Relaxed structures: Im-3m Li(110) on Pm-3m NdCd(110)

9 cells of Li(110) on 4 of NdCd(110), with [1-11] along [1-12]; the film is strained by +3.8% and +3.8% in the plane and −3.0% along its normal. The learned potential PET-MAD placed the film on the substrate, for up to three pairs of terminations. DFT then relaxed up to 6 Å on each side of the interface, with the rest of the substrate held and the rest of the film rigid, and the same atoms of each slab alone.

The interface (Cd20Li45Nd20), relaxed in r2SCAN+rVV10:
85
Lattice="7.6454 5.4061 0 -7.6454 5.4061 0 0 0 38.4" pbc="T T F"
Nd -3.825 5.405 7.59
Nd -0.003 5.405 7.59
Nd 3.82 5.405 7.59
Nd 7.643 5.405 7.59
Cd -1.91 2.705 7.891
Cd 1.913 2.705 7.891
Cd -1.91 8.111 7.891
Cd 1.913 8.111 7.891
Cd -5.729 5.41 10.279
Cd -1.906 5.41 10.279
Cd 1.917 5.41 10.279
Cd 5.739 5.41 10.279
Nd -0.007 2.701 10.595
Nd 3.816 2.701 10.595
Nd -0.007 8.107 10.595
Nd 3.816 8.107 10.595
Nd 0 0 13.305
Cd -1.911 2.703 13.305
Cd 1.911 2.703 13.305
Nd -3.823 5.406 13.305
Nd 0 5.406 13.305
Nd 3.823 5.406 13.305
Cd -1.911 8.109 13.305
Cd 1.911 8.109 13.305
Cd -5.744 5.422 15.899
Cd -1.924 5.419 15.907
Cd 1.917 5.42 15.903
Cd 5.739 5.422 15.892
Nd -3.813 2.714 16.031
Nd -0.016 2.717 16.044
Nd 3.835 2.718 16.037
Nd -0.015 8.121 16.052
Nd -3.87 5.43 18.584
Nd 0.011 5.43 18.561
Nd 3.872 5.418 18.598
Nd 7.616 5.42 18.617
Cd 1.915 2.738 18.725
Cd 1.947 8.103 18.734
Cd -1.938 2.807 18.859
Cd -1.937 8.043 18.888
Li -4.255 3.243 21.149
Li 0.319 3.152 21.063
Li -4.258 7.697 21.128
Li 0.342 7.768 21.057
Li -1.989 1.475 21.379
Li 5.681 4.019 21.396
Li -1.883 5.494 21.416
Li 2.376 5.473 21.443
Li -6.373 5.48 21.559
Li -4.149 5.477 23.68
Li 0.628 5.472 23.731
Li 0.985 1.986 23.816
Li -1.723 3.561 23.751
Li 3.476 3.84 23.795
Li 6.241 5.479 23.845
Li 3.468 7.113 23.806
Li -1.717 7.389 23.77
Li 0.98 8.971 23.805
Li -1.611 1.873 26.168
Li -4.16 3.675 26.168
Li 0.937 3.675 26.168
Li -6.708 5.477 26.168
Li -1.611 5.477 26.168
Li 3.486 5.477 26.168
Li -4.16 7.279 26.168
Li 0.937 7.279 26.168
Li -1.611 9.081 26.168
Li 0.935 1.874 28.533
Li -1.614 3.676 28.533
Li 3.483 3.676 28.533
Li -4.162 5.478 28.533
Li 0.935 5.478 28.533
Li 6.032 5.478 28.533
Li -1.614 7.28 28.533
Li 3.483 7.28 28.533
Li 0.935 9.082 28.533
Li -1.621 1.875 30.853
Li -4.169 3.677 30.853
Li 0.928 3.677 30.853
Li -6.718 5.479 30.853
Li -1.621 5.479 30.853
Li 3.476 5.479 30.853
Li -4.169 7.281 30.853
Li 0.928 7.281 30.853
Li -1.621 9.084 30.853

The strained slab of Im-3m Li(110) alone (Li45), relaxed in r2SCAN+rVV10:
45
Lattice="7.6454 5.4061 0 -7.6454 5.4061 0 0 0 22.4" pbc="T T F"
Li -1.615 1.881 6.517
Li -4.163 3.683 6.517
Li 0.934 3.683 6.517
Li -6.711 5.485 6.517
Li -1.615 5.485 6.517
Li 3.482 5.485 6.517
Li -4.163 7.287 6.517
Li 0.934 7.287 6.517
Li -1.615 9.089 6.517
Li 0.942 1.879 8.836
Li -1.607 3.682 8.836
Li 3.49 3.681 8.836
Li -4.155 5.484 8.836
Li 0.942 5.484 8.836
Li 6.038 5.484 8.836
Li -1.607 7.286 8.836
Li 3.49 7.286 8.836
Li 0.942 9.088 8.836
Li -1.604 1.878 11.198
Li -4.152 3.68 11.198
Li 0.945 3.68 11.198
Li -6.701 5.482 11.198
Li -1.604 5.482 11.198
Li 3.493 5.482 11.198
Li -4.152 7.284 11.198
Li 0.945 7.284 11.198
Li -1.604 9.086 11.198
Li 0.942 1.879 13.563
Li -1.606 3.681 13.563
Li 3.491 3.681 13.563
Li -4.154 5.483 13.563
Li 0.942 5.483 13.563
Li 6.039 5.483 13.563
Li -1.606 7.285 13.563
Li 3.491 7.285 13.563
Li 0.942 9.087 13.563
Li -1.613 1.88 15.883
Li -4.162 3.682 15.883
Li 0.935 3.682 15.883
Li -6.71 5.484 15.883
Li -1.613 5.484 15.883
Li 3.484 5.484 15.883
Li -4.162 7.286 15.883
Li 0.935 7.286 15.883
Li -1.613 9.088 15.883
